Relaxed surfaces of ZrTi7N8 (Fm-3m)

Miller indices refer to the conventional cell with roughly a = 8.6 Å. A slab's termination, or an adsorbate's site, needn't be the most stable one. Unless it was free, the lattice is the bulk crystal's, which may come from another functional.

A (100) slab (16 N, 14 Ti and 2 Zr atoms), relaxed in r2SCAN with the first 16 atoms held:
32
Lattice="6.0591 0 0 0 6.0591 0 0 0 21.4789" pbc="T T F"
N 3.03 3.03 6.202
N 0 0 6.268
N 3.03 0 6.291
N 0 3.03 6.291
Ti 1.503 1.503 6.424
Ti 4.556 1.503 6.424
Ti 1.503 4.556 6.424
Ti 4.556 4.556 6.424
Ti 0 0 8.444
Ti 3.03 0 8.444
N 1.478 1.478 8.444
N 4.581 1.478 8.444
Ti 0 3.03 8.444
Zr 3.03 3.03 8.444
N 1.478 4.581 8.444
N 4.581 4.581 8.444
N 0 0 10.603
N 3.03 0 10.587
Ti 1.509 1.509 10.555
Ti 4.55 1.509 10.555
N 0 3.03 10.587
N 3.03 3.03 10.645
Ti 1.509 4.55 10.555
Ti 4.55 4.55 10.555
Ti 3.03 0 12.565
Ti 0 3.03 12.565
Ti 3.03 3.03 12.589
Zr 0 0 12.726
N 1.552 1.552 12.758
N 4.507 1.552 12.758
N 1.552 4.507 12.758
N 4.507 4.507 12.758

A (100) slab with CO added as an adsorbate (1 C, 16 N, 1 O, 14 Ti and 2 Zr atoms), relaxed in r2SCAN with the first 16 atoms held:
34
Lattice="6.0591 0 0 0 6.0591 0 0 0 21.4789" pbc="T T F"
N 3.03 3.03 6.202
N 0 0 6.268
N 3.03 0 6.291
N 0 3.03 6.291
Ti 1.503 1.503 6.424
Ti 4.556 1.503 6.424
Ti 1.503 4.556 6.424
Ti 4.556 4.556 6.424
Ti 0 0 8.444
Ti 3.03 0 8.444
N 1.478 1.478 8.444
N 4.581 1.478 8.444
Ti 0 3.03 8.444
Zr 3.03 3.03 8.444
N 1.478 4.581 8.444
N 4.581 4.581 8.444
N 0 0 10.628
N 3.03 0 10.594
Ti 1.476 1.539 10.589
Ti 4.584 1.539 10.589
N 0 3.03 10.566
Ti 1.476 4.52 10.589
Ti 4.584 4.52 10.589
N 3.03 3.03 10.651
Ti 3.03 0 12.561
Ti 3.03 3.03 12.598
N 1.583 1.526 12.735
N 4.477 1.525 12.736
Ti 0 3.029 12.722
N 1.583 4.534 12.735
N 4.476 4.534 12.736
Zr 0 0 12.76
C 0.003 3.031 14.842
O 0.007 3.034 15.989

A (100) slab with CO added as an adsorbate (1 C, 16 N, 1 O, 14 Ti and 2 Zr atoms), relaxed in r2SCAN with the first 16 atoms held:
34
Lattice="6.0591 0 0 0 6.0591 0 0 0 21.4789" pbc="T T F"
N 3.03 3.03 6.202
N 0 0 6.268
N 3.03 0 6.291
N 0 3.03 6.291
Ti 1.503 1.503 6.424
Ti 4.556 1.503 6.424
Ti 1.503 4.556 6.424
Ti 4.556 4.556 6.424
Ti 0 0 8.444
Ti 3.03 0 8.444
N 1.478 1.478 8.444
N 4.581 1.478 8.444
Ti 0 3.03 8.444
Zr 3.03 3.03 8.444
N 1.478 4.581 8.444
N 4.581 4.581 8.444
N 0 0 10.59
N 3.03 0 10.596
Ti 1.481 1.48 10.583
Ti 4.579 1.48 10.582
N 0 3.03 10.596
N 3.03 3.03 10.643
Ti 1.481 4.578 10.584
Ti 4.579 4.578 10.583
Ti 3.03 0 12.584
Ti 0 3.029 12.584
Ti 3.03 3.03 12.58
N 1.564 1.564 12.74
N 4.496 1.563 12.74
N 1.565 4.494 12.741
N 4.495 4.495 12.74
Zr 0.001 6.058 12.869
C 0.024 6.033 15.219
O 0.043 6.011 16.361

A (100) slab with CO added as an adsorbate (1 C, 16 N, 1 O, 14 Ti and 2 Zr atoms), relaxed in r2SCAN with the first 16 atoms held:
34
Lattice="6.0591 0 0 0 6.0591 0 0 0 21.4789" pbc="T T F"
N 3.03 3.03 6.202
N 0 0 6.268
N 3.03 0 6.291
N 0 3.03 6.291
Ti 1.503 1.503 6.424
Ti 4.556 1.503 6.424
Ti 1.503 4.556 6.424
Ti 4.556 4.556 6.424
Ti 0 0 8.444
Ti 3.03 0 8.444
N 1.478 1.478 8.444
N 4.581 1.478 8.444
Ti 0 3.03 8.444
Zr 3.03 3.03 8.444
N 1.478 4.581 8.444
N 4.581 4.581 8.444
N 0 0.005 10.641
N 3.03 0.002 10.586
Ti 1.458 1.513 10.575
Ti 4.601 1.514 10.575
N 0 3.024 10.588
Ti 1.462 4.536 10.591
Ti 4.597 4.536 10.59
N 3.029 3.019 10.652
Ti 3.03 3.009 12.582
Ti 3.03 6.056 12.551
N 1.566 1.527 12.737
N 4.493 1.527 12.737
Ti 6.057 3.095 12.747
N 1.624 4.537 12.661
N 4.435 4.537 12.661
Zr 0 6.022 12.901
C 6.057 4.105 14.569
O 6.058 5.139 15.167

A (100) slab (16 N, 14 Ti and 2 Zr atoms), relaxed in HSE06+D4 with the first 16 atoms held:
32
Lattice="6.0591 0 0 0 6.0591 0 0 0 21.4789" pbc="T T F"
N 3.03 3.03 6.202
N 0 0 6.268
N 3.03 0 6.291
N 0 3.03 6.291
Ti 1.503 1.503 6.424
Ti 4.556 1.503 6.424
Ti 1.503 4.556 6.424
Ti 4.556 4.556 6.424
Ti 0 0 8.444
Ti 3.03 0 8.444
N 1.478 1.478 8.444
N 4.581 1.478 8.444
Ti 0 3.03 8.444
Zr 3.03 3.03 8.444
N 1.478 4.581 8.444
N 4.581 4.581 8.444
Ti 1.489 1.489 10.47
Ti 4.57 1.489 10.47
Ti 1.489 4.57 10.47
Ti 4.57 4.57 10.47
N 0 0 10.571
N 3.03 0 10.553
N 0 3.03 10.553
N 3.03 3.03 10.627
Ti 3.03 0 12.469
Ti 0 3.03 12.469
Ti 3.03 3.03 12.505
Zr 0 0 12.653
N 1.553 1.553 12.674
N 4.506 1.553 12.674
N 1.553 4.506 12.674
N 4.506 4.506 12.674

A (100) slab with CO added as an adsorbate (1 C, 16 N, 1 O, 14 Ti and 2 Zr atoms), relaxed in HSE06+D4 with the first 16 atoms held:
34
Lattice="6.0591 0 0 0 6.0591 0 0 0 21.4789" pbc="T T F"
N 3.03 3.03 6.202
N 0 0 6.268
N 3.03 0 6.291
N 0 3.03 6.291
Ti 1.503 1.503 6.424
Ti 4.556 1.503 6.424
Ti 1.503 4.556 6.424
Ti 4.556 4.556 6.424
Ti 0 0 8.444
Ti 3.03 0 8.444
N 1.478 1.478 8.444
N 4.581 1.478 8.444
Ti 0 3.03 8.444
Zr 3.03 3.03 8.444
N 1.478 4.581 8.444
N 4.581 4.581 8.444
Ti 1.446 1.565 10.541
Ti 4.612 1.565 10.54
N -0.001 3.03 10.512
Ti 1.447 4.494 10.541
Ti 4.612 4.494 10.54
N 0 0 10.574
N 3.029 0 10.567
N 3.029 3.03 10.618
Ti 3.029 0 12.48
Ti 3.031 3.03 12.529
Ti 6.058 3.03 12.623
Zr 0 0 12.68
N 1.592 1.518 12.662
N 4.467 1.518 12.661
N 1.593 4.541 12.662
N 4.467 4.541 12.661
C 0.007 3.03 14.736
O 0.01 3.032 15.875

A (100) slab with CO added as an adsorbate (1 C, 16 N, 1 O, 14 Ti and 2 Zr atoms), relaxed in HSE06+D4 with the first 16 atoms held:
34
Lattice="6.0591 0 0 0 6.0591 0 0 0 21.4789" pbc="T T F"
N 3.03 3.03 6.202
N 0 0 6.268
N 3.03 0 6.291
N 0 3.03 6.291
Ti 1.503 1.503 6.424
Ti 4.556 1.503 6.424
Ti 1.503 4.556 6.424
Ti 4.556 4.556 6.424
Ti 0 0 8.444
Ti 3.03 0 8.444
N 1.478 1.478 8.444
N 4.581 1.478 8.444
Ti 0 3.03 8.444
Zr 3.03 3.03 8.444
N 1.478 4.581 8.444
N 4.581 4.581 8.444
N 3.03 0.001 10.54
Ti 1.426 1.521 10.515
Ti 4.633 1.521 10.515
N 0 3.018 10.545
Ti 1.431 4.526 10.528
Ti 4.628 4.526 10.528
N 0 0.007 10.594
N 3.03 3.014 10.624
Ti 3.03 3.004 12.509
Ti 3.03 6.039 12.453
N 1.578 1.52 12.65
N 4.482 1.52 12.65
N 1.642 4.538 12.579
N 4.418 4.538 12.579
Ti 0 3.133 12.675
Zr 0 6.014 12.833
C 6.057 4.155 14.447
O 6.057 5.183 15.055
